Relaxed structures from a DFT study of these cases:
- tetrakis(tert-butoxo)hafnium adsorbed on a full inhibitor layer of acetylacetone (enol) (bound by Hacac → C5H7O2* + ½ H2; 2.7 per nm²) on bare Cu(111)
- the reaction [C5H7O2]* + Hf(OtBu)4 → OtBu* + [C5H7O2]Hf(OtBu)3* (Hf(OtBu)4 = tetrakis(tert-butoxo)hafnium) at a full inhibitor layer of acetylacetone (enol) (bound by Hacac → C5H7O2* + ½ H2; 2.7 per nm²) on bare Cu(111)
- the reaction Hf(OtBu)4 → C16H35HfO4* + H* (by C-H scission; Hf(OtBu)4 = tetrakis(tert-butoxo)hafnium) at a full inhibitor layer of acetylacetone (enol) (bound by Hacac → C5H7O2* + ½ H2; 2.7 per nm²) on bare Cu(111)
- the reaction Hf(OtBu)4 → Hf(OtBu)3* + OtBu* (Hf(OtBu)4 = tetrakis(tert-butoxo)hafnium) at a full inhibitor layer of acetylacetone (enol) (bound by Hacac → C5H7O2* + ½ H2; 2.7 per nm²) on bare Cu(111)
- tetrakis(tert-butoxo)hafnium adsorbed on a full inhibitor layer of acetylacetone (enol) (bound by Hacac → C5H7O2* + ½ H2; 2.7 per nm²), less one molecule per cell, on bare Cu(111)
- the reaction Hf(OtBu)4 → Hf(OtBu)3* + OtBu* (Hf(OtBu)4 = tetrakis(tert-butoxo)hafnium) at a full inhibitor layer of acetylacetone (enol) (bound by Hacac → C5H7O2* + ½ H2; 2.7 per nm²), less one molecule per cell, on bare Cu(111)
- the reaction Hf(OtBu)4 → C16H35HfO4* + H* (by C-H scission; Hf(OtBu)4 = tetrakis(tert-butoxo)hafnium) at a full inhibitor layer of acetylacetone (enol) (bound by Hacac → C5H7O2* + ½ H2; 2.7 per nm²), less one molecule per cell, on bare Cu(111)

They can include metastable forms and reference structures, such as a clean host or a free molecule. Learned potentials proposed many of the starting structures, and made any amorphous part.

A slab (C20Cu108H28O8), relaxed in r2SCAN+rVV10 with the first 54 atoms held:
164
Lattice="13.0813 0 0 -6.5407 11.3288 0 0 0 25" pbc="T T F"
Cu 2.907 0 6
Cu 7.267 0 6
Cu 11.628 0 6
Cu 0.727 1.259 6
Cu 5.087 1.259 6
Cu 9.448 1.259 6
Cu -1.454 2.518 6
Cu 2.907 2.518 6
Cu 7.267 2.518 6
Cu 0.727 3.776 6
Cu 5.087 3.776 6
Cu 9.448 3.776 6
Cu -1.454 5.035 6
Cu 2.907 5.035 6
Cu 7.267 5.035 6
Cu -3.634 6.294 6
Cu 0.727 6.294 6
Cu 5.087 6.294 6
Cu -1.454 7.553 6
Cu 2.907 7.553 6
Cu 7.267 7.553 6
Cu -3.634 8.811 6
Cu 0.727 8.811 6
Cu 5.087 8.811 6
Cu -5.814 10.07 6
Cu -1.453 10.07 6
Cu 2.907 10.07 6
Cu 1.454 0 8.056
Cu 5.814 0 8.056
Cu 10.174 0 8.056
Cu -0.727 1.259 8.056
Cu 3.634 1.259 8.056
Cu 7.994 1.259 8.056
Cu 1.454 2.518 8.056
Cu 5.814 2.518 8.056
Cu 10.174 2.518 8.056
Cu -0.727 3.776 8.056
Cu 3.634 3.776 8.056
Cu 7.994 3.776 8.056
Cu -2.907 5.035 8.056
Cu 1.454 5.035 8.056
Cu 5.814 5.035 8.056
Cu -0.727 6.294 8.056
Cu 3.634 6.294 8.056
Cu 7.994 6.294 8.056
Cu -2.907 7.553 8.056
Cu 1.454 7.553 8.056
Cu 5.814 7.553 8.056
Cu -5.087 8.811 8.056
Cu -0.727 8.811 8.056
Cu 3.634 8.811 8.056
Cu -2.907 10.07 8.056
Cu 1.454 10.07 8.056
Cu 5.814 10.07 8.056
Cu 6.535 1.244 10.077
Cu 10.886 1.238 10.072
Cu 0.002 2.503 10.101
Cu 4.345 2.5 10.094
Cu 8.714 2.506 10.097
Cu 2.169 3.761 10.089
Cu 6.555 3.78 10.111
Cu 10.887 3.772 10.078
Cu -0.006 5.032 10.144
Cu 4.349 5.016 10.092
Cu 8.708 5.026 10.121
Cu -2.188 6.284 10.103
Cu 6.552 6.276 10.13
Cu -0.001 7.537 10.095
Cu 4.339 7.531 10.103
Cu 8.712 7.548 10.122
Cu -2.19 8.793 10.117
Cu 2.191 8.778 10.105
Cu 6.535 8.801 10.084
Cu -4.367 10.071 10.114
Cu -0.004 10.064 10.068
Cu 4.351 10.057 10.076
Cu -2.205 11.321 10.099
Cu 2.17 11.311 10.078
Cu 6.535 11.325 10.124
Cu 2.16 1.243 10.152
Cu 2.165 6.281 10.151
Cu 9.425 1.22 12.13
Cu 5.132 1.26 12.113
Cu 2.962 2.492 12.127
Cu 7.261 2.472 12.128
Cu 11.585 2.459 12.059
Cu 5.109 3.75 12.102
Cu 9.404 3.685 12.12
Cu 0.679 3.76 12.129
Cu -1.456 4.966 12.113
Cu 2.945 5.003 12.123
Cu 5.074 6.276 12.106
Cu 9.411 6.319 12.12
Cu 7.213 7.543 12.141
Cu -1.456 7.57 12.133
Cu -3.569 8.809 12.143
Cu 5.049 8.806 12.097
Cu 0.745 8.868 12.067
Cu -1.406 10.079 12.09
Cu 2.899 10.073 12.129
Cu 7.207 10.075 12.113
Cu 0.733 11.325 12.133
Cu 5.022 11.293 12.116
Cu 0.7 1.239 12.196
Cu 0.74 6.304 12.193
Cu 2.924 7.556 12.239
Cu -3.616 11.316 12.181
Cu 7.249 5.004 12.251
O -2.884 5.019 13.64
O 2.009 3.502 13.715
O -4.965 9.015 13.688
O -0.439 6.95 13.84
O 0.241 1.194 14.132
O 2.358 7.093 14.132
O -3.16 11.296 14.117
O 7.376 5.17 14.256
H -1.151 3.341 14.684
H -2.164 8.771 14.757
C 10.25 4.586 14.863
C -0.411 7.624 14.935
C 2.182 3.323 14.986
H 4.199 3.915 15.049
H 5.937 8.577 15.016
C -5.136 9.196 14.962
C 2.063 7.829 15.123
H 3.605 9.268 15.101
H -0.758 4.971 15.175
C 0.473 1.51 15.328
C -1.48 4.167 15.329
C -3.401 10.981 15.31
C 7.795 4.72 15.354
H 3.072 5.208 15.389
H 7.076 7.303 15.374
H -2.437 7.192 15.462
C -1.746 8.039 15.461
C 3.271 4.15 15.584
C 0.752 8.03 15.587
C 6.863 8.359 15.559
C 9.144 4.461 15.688
C -4.391 10.066 15.742
C 1.438 2.448 15.766
C 3.196 8.535 15.808
H 3.992 7.82 16.026
H 4.19 1.336 16.093
H 6.29 3.452 16.135
H 5.999 11.122 16.09
C 4.032 0.287 16.344
H 11.697 1.317 16.329
H -1.533 11.121 16.295
C -0.399 0.839 16.358
H -1.469 3.844 16.369
C 6.75 4.41 16.396
H 5.964 5.165 16.367
H -1.697 8.485 16.453
H 0.627 8.624 16.483
H 6.719 8.54 16.624
H 3.407 3.976 16.65
H 9.333 4.087 16.686
H 2.894 9.049 16.719
H 1.616 2.492 16.833
H -4.571 10.02 16.809
H 3.642 0.195 17.357
H -0.002 0.92 17.37
H 7.164 4.332 17.401

A slab (C20Cu108H28O8), relaxed in r2SCAN+rVV10 with the first 54 atoms held:
164
Lattice="13.0813 0 0 -6.5407 11.3288 0 0 0 25" pbc="T T F"
Cu 2.907 0 6
Cu 7.267 0 6
Cu 11.628 0 6
Cu 0.727 1.259 6
Cu 5.087 1.259 6
Cu 9.448 1.259 6
Cu -1.454 2.518 6
Cu 2.907 2.518 6
Cu 7.267 2.518 6
Cu 0.727 3.776 6
Cu 5.087 3.776 6
Cu 9.448 3.776 6
Cu -1.454 5.035 6
Cu 2.907 5.035 6
Cu 7.267 5.035 6
Cu -3.634 6.294 6
Cu 0.727 6.294 6
Cu 5.087 6.294 6
Cu -1.454 7.553 6
Cu 2.907 7.553 6
Cu 7.267 7.553 6
Cu -3.634 8.811 6
Cu 0.727 8.811 6
Cu 5.087 8.811 6
Cu -5.814 10.07 6
Cu -1.453 10.07 6
Cu 2.907 10.07 6
Cu 1.454 0 8.056
Cu 5.814 0 8.056
Cu 10.174 0 8.056
Cu -0.727 1.259 8.056
Cu 3.634 1.259 8.056
Cu 7.994 1.259 8.056
Cu 1.454 2.518 8.056
Cu 5.814 2.518 8.056
Cu 10.174 2.518 8.056
Cu -0.727 3.776 8.056
Cu 3.634 3.776 8.056
Cu 7.994 3.776 8.056
Cu -2.907 5.035 8.056
Cu 1.454 5.035 8.056
Cu 5.814 5.035 8.056
Cu -0.727 6.294 8.056
Cu 3.634 6.294 8.056
Cu 7.994 6.294 8.056
Cu -2.907 7.553 8.056
Cu 1.454 7.553 8.056
Cu 5.814 7.553 8.056
Cu -5.087 8.811 8.056
Cu -0.727 8.811 8.056
Cu 3.634 8.811 8.056
Cu -2.907 10.07 8.056
Cu 1.454 10.07 8.056
Cu 5.814 10.07 8.056
Cu 8.722 0 10.098
Cu 2.18 1.234 10.105
Cu 6.539 1.241 10.07
Cu 10.884 1.255 10.09
Cu -0.013 2.494 10.095
Cu 4.333 2.5 10.105
Cu 8.723 2.504 10.106
Cu 2.183 3.766 10.114
Cu 6.527 3.756 10.073
Cu 10.894 3.77 10.121
Cu -0.022 5.043 10.131
Cu 4.34 5.015 10.095
Cu 8.723 5.02 10.118
Cu -2.198 6.265 10.121
Cu 6.54 6.28 10.062
Cu 0.015 7.522 10.088
Cu 4.336 7.538 10.092
Cu -4.357 7.55 10.113
Cu -2.198 8.803 10.102
Cu 2.19 8.782 10.094
Cu 6.546 8.815 10.105
Cu -0.018 10.058 10.082
Cu 4.351 10.055 10.067
Cu -2.196 11.312 10.104
Cu 6.548 11.306 10.107
Cu 2.183 6.28 10.183
Cu -4.371 10.049 10.162
Cu -1.416 7.531 12.046
Cu 0.683 1.232 12.116
Cu 5.121 1.255 12.096
Cu -1.422 2.482 12.115
Cu 7.23 2.493 12.114
Cu 5.098 3.735 12.12
Cu 0.711 3.759 12.068
Cu 7.217 4.996 12.101
Cu 5.097 6.277 12.051
Cu 7.197 7.511 12.087
Cu 0.74 8.823 12.065
Cu 5.068 8.807 12.096
Cu -1.376 10.062 12.141
Cu 2.901 10.072 12.107
Cu -3.616 11.317 12.15
Cu 0.73 11.322 12.121
Cu 5.054 11.285 12.073
Cu 9.406 1.198 12.174
Cu 2.922 2.497 12.169
Cu 9.368 3.782 12.151
Cu -1.472 5.002 12.219
Cu 2.913 4.981 12.202
Cu 9.401 6.241 12.158
Cu 0.724 6.268 12.216
Cu 2.947 7.606 12.246
Cu -3.645 8.745 12.186
Cu 7.213 10.051 12.223
O 10.2 2.46 13.659
O -2.747 9.964 13.712
O 2.015 1.345 13.759
O -3.964 7.467 13.864
O -1.769 5.054 14.19
O 3.437 5.092 14.175
O 0.894 6.443 14.224
O -5.742 10.035 14.212
C 3.048 7.412 14.542
C 3.829 6.215 14.592
C 1.622 7.41 14.589
H 1.154 3.674 14.722
H -0.034 8.756 14.747
H 10.63 0.177 14.866
C 1.448 1.579 14.9
C 10.475 2.285 14.917
H 3.528 8.299 14.942
H 5.774 5.419 14.987
H 5.707 7.202 14.957
C -2.664 9.845 14.991
C -3.762 7.61 15.111
C 0.939 8.599 15.218
H 1.537 9.509 15.151
H 9.041 0.773 15.307
C -1.644 4.564 15.338
C 5.18 6.293 15.256
C -6.065 10.614 15.282
H -1.005 11.131 15.283
C 1.605 2.964 15.429
H 3.975 0.571 15.492
C 10.113 0.942 15.459
H 2.664 3.232 15.461
H 9.007 5.546 15.544
C 0.737 0.63 15.625
C 11.058 3.25 15.719
C -3.134 8.731 15.685
C -2.007 10.984 15.702
H 5.341 9.43 15.846
C 8.798 6.517 15.996
H 7.71 6.61 16.049
H -1.308 6.489 16.198
H 0.04 5.38 16.336
H 5.048 6.321 16.343
H 0.765 8.369 16.276
C 6.281 9.768 16.292
H 1.148 3.091 16.409
C -1.05 5.451 16.403
H 10.365 0.828 16.513
H 6.874 8.877 16.506
H 0.349 0.963 16.579
H 11.225 2.978 16.753
H -3.022 8.737 16.762
H -1.942 10.829 16.778
H 9.203 6.562 17.005
H 6.069 10.295 17.221
H -1.364 5.162 17.406

A slab (C36Cu108H64HfO12), relaxed in r2SCAN+rVV10 with the first 54 atoms held:
221
Lattice="13.0813 0 0 -6.5407 11.3288 0 0 0 32.5" pbc="T T F"
Cu 2.907 0 6
Cu 7.267 0 6
Cu 11.628 0 6
Cu 0.727 1.259 6
Cu 5.087 1.259 6
Cu 9.448 1.259 6
Cu -1.454 2.518 6
Cu 2.907 2.518 6
Cu 7.267 2.518 6
Cu 0.727 3.776 6
Cu 5.087 3.776 6
Cu 9.448 3.776 6
Cu -1.454 5.035 6
Cu 2.907 5.035 6
Cu 7.267 5.035 6
Cu -3.634 6.294 6
Cu 0.727 6.294 6
Cu 5.087 6.294 6
Cu -1.454 7.553 6
Cu 2.907 7.553 6
Cu 7.267 7.553 6
Cu -3.634 8.811 6
Cu 0.727 8.811 6
Cu 5.087 8.811 6
Cu -5.814 10.07 6
Cu -1.453 10.07 6
Cu 2.907 10.07 6
Cu 1.454 0 8.056
Cu 5.814 0 8.056
Cu 10.174 0 8.056
Cu -0.727 1.259 8.056
Cu 3.634 1.259 8.056
Cu 7.994 1.259 8.056
Cu 1.454 2.518 8.056
Cu 5.814 2.518 8.056
Cu 10.174 2.518 8.056
Cu -0.727 3.776 8.056
Cu 3.634 3.776 8.056
Cu 7.994 3.776 8.056
Cu -2.907 5.035 8.056
Cu 1.454 5.035 8.056
Cu 5.814 5.035 8.056
Cu -0.727 6.294 8.056
Cu 3.634 6.294 8.056
Cu 7.994 6.294 8.056
Cu -2.907 7.553 8.056
Cu 1.454 7.553 8.056
Cu 5.814 7.553 8.056
Cu -5.087 8.811 8.056
Cu -0.727 8.811 8.056
Cu 3.634 8.811 8.056
Cu -2.907 10.07 8.056
Cu 1.454 10.07 8.056
Cu 5.814 10.07 8.056
Cu 8.725 0.003 10.102
Cu 2.156 1.24 10.093
Cu 6.544 1.251 10.095
Cu 10.899 1.257 10.093
Cu -0.003 2.498 10.134
Cu 4.37 2.504 10.079
Cu 8.715 2.509 10.134
Cu -2.173 3.776 10.129
Cu 2.161 3.777 10.08
Cu 6.534 3.757 10.095
Cu -0.028 5.017 10.142
Cu 4.36 5.01 10.094
Cu 8.727 5.026 10.117
Cu 2.165 6.289 10.077
Cu 6.541 6.297 10.088
Cu -0.016 7.543 10.075
Cu 4.338 7.54 10.068
Cu -4.359 7.551 10.145
Cu -2.216 8.793 10.113
Cu 2.168 8.796 10.079
Cu 6.539 8.807 10.123
Cu -4.377 10.032 10.138
Cu -0.01 10.053 10.073
Cu 4.347 10.056 10.068
Cu -6.536 11.322 10.116
Cu -2.177 11.319 10.095
Cu -2.193 6.261 10.15
Cu 2.907 2.514 12.037
Cu 5.06 1.163 12.124
Cu 11.633 2.484 12.104
Cu 0.758 3.844 12.15
Cu 9.413 3.808 12.149
Cu 7.239 5.035 12.08
Cu 2.895 5.064 12.108
Cu 0.735 6.319 12.116
Cu 5.055 6.3 12.091
Cu 2.887 7.54 12.132
Cu -1.426 7.551 12.103
Cu 0.727 8.79 12.12
Cu 5.038 8.779 12.094
Cu -1.418 10.038 12.109
Cu 2.887 10.016 12.122
Cu -3.627 11.324 12.077
Cu 0.735 11.261 12.104
Cu 5.036 11.254 12.067
Cu 0.733 1.194 12.2
Cu 9.414 1.159 12.171
Cu 7.304 2.502 12.156
Cu 5.024 3.843 12.151
Cu -3.631 6.296 12.177
Cu 7.211 7.558 12.159
Cu 7.236 10.028 12.199
Cu -1.458 5.047 12.301
Cu -3.614 8.819 12.277
O 5.755 2.487 13.441
O 10.216 2.392 13.653
O 0.476 2.668 13.735
O 8.453 6.797 13.908
O -6.237 11.253 13.994
O -3.296 9.415 14.199
O -1.671 4.978 14.361
H 3.448 2.157 14.592
H 5.655 6.682 14.603
H 5.446 8.431 14.634
H 3.068 8.606 14.712
H 10.883 0.081 14.793
H 4.366 0.669 14.772
C 10.476 2.154 14.912
C 5.548 2.473 14.865
C 0.932 2.637 14.935
H 2.458 4.08 14.943
H 4.495 4.353 14.871
H 0.054 7.487 14.896
H 0.742 9.109 14.915
H 6.244 4.49 14.966
H 9.205 0.453 15.118
H 6.866 0.792 15.104
C 4.276 1.695 15.133
C 8.815 6.715 15.136
C 0.575 0.194 15.213
H 8.502 4.608 15.207
H 0.868 4.75 15.171
H 7.663 2.368 15.274
C 5.392 3.913 15.316
C 5.469 7.54 15.264
C 10.228 0.751 15.364
C -3.172 8.966 15.375
C 6.755 1.805 15.504
C 1.504 3.91 15.457
C -1.731 4.443 15.497
C 0.533 8.238 15.54
C 3.022 7.944 15.569
C 0.934 1.465 15.687
C 10.954 3.107 15.783
C -3.598 7.711 15.842
H 7.494 9.509 15.812
C 8.425 5.47 15.872
C 4.192 7.323 15.993
H 6.299 7.597 15.968
H -1.603 10.283 15.995
C 1.773 7.661 16.137
H 4.031 1.687 16.198
H 7.383 5.559 16.188
C 7.008 10.402 16.201
H -0.173 8.488 16.333
H 5.949 10.159 16.335
H 10.408 0.617 16.431
H 5.317 3.998 16.403
H -1.28 6.319 16.429
C -2.541 9.888 16.387
H 1.672 3.901 16.534
H -3.2 10.745 16.545
H 6.647 1.747 16.591
H 1.242 1.538 16.721
C -1.325 5.268 16.696
H 11.065 2.797 16.815
H 9.024 5.307 16.765
H -3.395 7.495 16.883
O 4.259 6.514 16.991
H -0.342 4.962 17.063
O 1.626 6.904 17.151
H -5.657 10.663 17.174
H -2.363 9.398 17.343
H -2.02 5.122 17.525
H 1.845 9.611 18.118
H 2.642 2.129 18.312
H 0.139 2.633 18.311
H 6.596 4.241 18.335
H 6.571 6.751 18.33
Hf 2.995 6.132 18.633
O 1.825 4.584 18.83
H 0.059 8.02 18.935
C 2.068 9.89 19.15
H 3.13 10.134 19.221
C 2.684 2.417 19.366
C 0.216 2.911 19.364
C 6.623 4.245 19.427
C 6.604 6.751 19.421
H 1.49 10.783 19.4
O 4.581 5.48 19.541
H 3.67 2.841 19.565
H -0.538 3.673 19.571
C 1.608 3.458 19.669
H 7.667 4.211 19.747
H 7.648 6.804 19.742
H 6.121 3.346 19.79
O 2.547 7.63 19.757
H 6.084 7.642 19.782
H 2.553 1.521 19.977
H -0.002 2.029 19.972
C 5.925 5.493 19.965
C 0.266 8.338 19.959
C 1.733 8.738 20.097
H -0.392 9.173 20.212
H 0.041 7.505 20.629
C 1.698 3.905 21.126
H 2.691 4.311 21.332
H 0.956 4.682 21.324
C 5.936 5.498 21.491
C 2.053 9.122 21.538
H 3.11 9.378 21.631
H 1.516 3.07 21.807
H 5.44 4.602 21.87
H 6.956 5.522 21.88
H 5.397 6.372 21.861
H 1.457 9.978 21.858
H 1.844 8.282 22.204

A slab (C36Cu108H64HfO12), relaxed in r2SCAN+rVV10 with the first 54 atoms held:
221
Lattice="13.0813 0 0 -6.5407 11.3288 0 0 0 32.5" pbc="T T F"
Cu 2.907 0 6
Cu 7.267 0 6
Cu 11.628 0 6
Cu 0.727 1.259 6
Cu 5.087 1.259 6
Cu 9.448 1.259 6
Cu -1.454 2.518 6
Cu 2.907 2.518 6
Cu 7.267 2.518 6
Cu 0.727 3.776 6
Cu 5.087 3.776 6
Cu 9.448 3.776 6
Cu -1.454 5.035 6
Cu 2.907 5.035 6
Cu 7.267 5.035 6
Cu -3.634 6.294 6
Cu 0.727 6.294 6
Cu 5.087 6.294 6
Cu -1.454 7.553 6
Cu 2.907 7.553 6
Cu 7.267 7.553 6
Cu -3.634 8.811 6
Cu 0.727 8.811 6
Cu 5.087 8.811 6
Cu -5.814 10.07 6
Cu -1.453 10.07 6
Cu 2.907 10.07 6
Cu 1.454 0 8.056
Cu 5.814 0 8.056
Cu 10.174 0 8.056
Cu -0.727 1.259 8.056
Cu 3.634 1.259 8.056
Cu 7.994 1.259 8.056
Cu 1.454 2.518 8.056
Cu 5.814 2.518 8.056
Cu 10.174 2.518 8.056
Cu -0.727 3.776 8.056
Cu 3.634 3.776 8.056
Cu 7.994 3.776 8.056
Cu -2.907 5.035 8.056
Cu 1.454 5.035 8.056
Cu 5.814 5.035 8.056
Cu -0.727 6.294 8.056
Cu 3.634 6.294 8.056
Cu 7.994 6.294 8.056
Cu -2.907 7.553 8.056
Cu 1.454 7.553 8.056
Cu 5.814 7.553 8.056
Cu -5.087 8.811 8.056
Cu -0.727 8.811 8.056
Cu 3.634 8.811 8.056
Cu -2.907 10.07 8.056
Cu 1.454 10.07 8.056
Cu 5.814 10.07 8.056
Cu 8.727 0.007 10.122
Cu 6.534 1.246 10.1
Cu 10.891 1.246 10.127
Cu 0 2.5 10.133
Cu 4.368 2.499 10.091
Cu 6.53 3.749 10.087
Cu 2.167 3.761 10.092
Cu 10.902 3.764 10.088
Cu -0.004 5.01 10.128
Cu 4.358 5.01 10.094
Cu 8.715 5.008 10.077
Cu -2.173 6.268 10.085
Cu 2.17 6.288 10.077
Cu 6.53 6.296 10.098
Cu -0.001 7.542 10.078
Cu 4.341 7.538 10.065
Cu 8.702 7.551 10.086
Cu -2.202 8.794 10.091
Cu 2.17 8.8 10.079
Cu 6.535 8.81 10.111
Cu -4.371 10.061 10.148
Cu -0.007 10.057 10.072
Cu 4.352 10.067 10.085
Cu -6.537 11.323 10.131
Cu -2.203 11.324 10.149
Cu 2.167 1.217 10.153
Cu 8.716 2.49 10.156
Cu 2.926 2.516 12.063
Cu 11.594 2.486 12.096
Cu 9.401 3.793 12.124
Cu 5.034 3.865 12.135
Cu 7.263 5.037 12.083
Cu 2.891 5.067 12.109
Cu 0.734 6.309 12.136
Cu 5.045 6.302 12.116
Cu 9.446 6.272 12.053
Cu -1.436 7.535 12.108
Cu 2.878 7.538 12.133
Cu -3.563 8.764 12.14
Cu 0.724 8.783 12.12
Cu 5.013 8.759 12.085
Cu -1.425 10.015 12.109
Cu 2.87 10.014 12.126
Cu 0.722 11.263 12.097
Cu 5.009 11.258 12.121
Cu 5.066 1.17 12.157
Cu 0.731 1.258 12.206
Cu 7.305 2.501 12.165
Cu 0.76 3.826 12.184
Cu -1.435 5.08 12.158
Cu 7.207 7.477 12.153
Cu 7.229 10.037 12.156
Cu 9.419 1.218 12.277
Cu -3.618 11.272 12.3
O 5.748 2.553 13.435
O 12.854 0.038 13.718
O -2.09 3.822 13.658
O 8.052 8.596 13.65
O 0.821 2.593 13.889
O 9.745 1.263 14.313
O -3.709 11.098 14.397
H -0.127 9.599 14.731
H 3.557 2.067 14.814
H 3.865 3.816 14.786
H -2.677 6.171 14.807
H 8.136 6.223 14.753
C 5.646 2.608 14.868
C 10.683 4.074 14.897
H 6.175 4.683 14.892
H 4.092 7.493 14.897
C 8.235 8.339 14.912
H 1.963 8.531 14.895
C 12.67 0.176 14.987
H 5.473 0.476 15
H 7.138 1.07 15.002
H -1.409 8.403 14.979
C 0.525 2.479 15.12
H 7.561 3.595 15.067
H -1.032 5.682 15.118
C 4.188 2.863 15.218
H 6.637 6.984 15.212
H 5.902 9.428 15.343
H 4.4 10.337 15.305
C 6.131 1.262 15.379
C 9.733 1.81 15.442
C 6.518 3.753 15.354
H 1.034 4.532 15.398
C -2.071 5.45 15.372
C 7.719 7.02 15.379
C -0.627 8.985 15.48
C -3.824 10.555 15.523
C -0.036 1.317 15.687
C 10.095 3.15 15.737
C 5.437 10.362 15.659
H 4.239 5.945 15.771
C 1.642 7.955 15.755
C -4.27 9.23 15.791
C 3.955 6.995 15.858
C 0.824 3.652 16.009
C 0.312 8.065 16.18
H -1.129 9.615 16.218
H 8.909 0.016 16.303
H 4.053 2.906 16.301
H 6.463 3.859 16.441
H -2.223 5.59 16.441
H 7.94 6.822 16.427
C 2.552 7.092 16.36
H 6.149 1.222 16.472
C 9.321 0.969 16.631
H 1.71 3.442 16.616
H 4.621 7.446 16.602
C 3.061 0.049 16.746
H 4.111 0.34 16.722
H 2.475 0.968 16.728
H -0.001 3.852 16.697
H 5.452 10.436 16.746
H -0.233 1.338 16.752
H 9.935 3.471 16.757
H -4.219 8.91 16.823
H 8.586 1.498 17.243
O -0.168 7.401 17.158
H 10.191 0.786 17.267
O 2.279 6.355 17.375
H -3.681 10.841 17.672
H 3.751 4.354 18.123
H -1.559 2.826 18.262
H 0.851 10.089 18.402
H 9.627 4.524 18.54
H -0.844 9.608 18.582
H 2.964 2.898 18.767
Hf 0.689 6.321 18.793
O -0.989 5.327 18.919
C 3.641 3.723 19.006
C 0.011 10.045 19.1
C -1.27 2.985 19.304
H 4.617 3.303 19.266
H -0.187 2.862 19.388
H -0.244 11.064 19.401
C 9.918 4.619 19.588
H 4.144 6.337 19.599
C -1.662 4.392 19.749
O 1.822 5.076 19.766
H 11.324 2.225 19.919
H 9.657 5.625 19.921
O 0.733 7.898 19.883
H 9.347 3.897 20.176
C 3.071 4.55 20.158
C 0.377 9.196 20.317
H 2.436 9.836 20.362
C 4.005 5.714 20.486
H -1.671 8.648 20.721
H 4.982 5.358 20.821
C 1.582 9.791 21.04
H 2.163 2.86 21.149
C -1.253 4.62 21.203
H -0.18 4.465 21.32
H 3.567 6.33 21.274
C -0.819 9.076 21.256
C 2.852 3.673 21.387
H 1.365 10.8 21.396
H -1.493 5.644 21.499
H -1.11 10.053 21.647
H 3.793 3.241 21.735
H -1.781 3.936 21.871
H 1.853 9.169 21.894
H -0.572 8.423 22.095
H 2.419 4.264 22.197
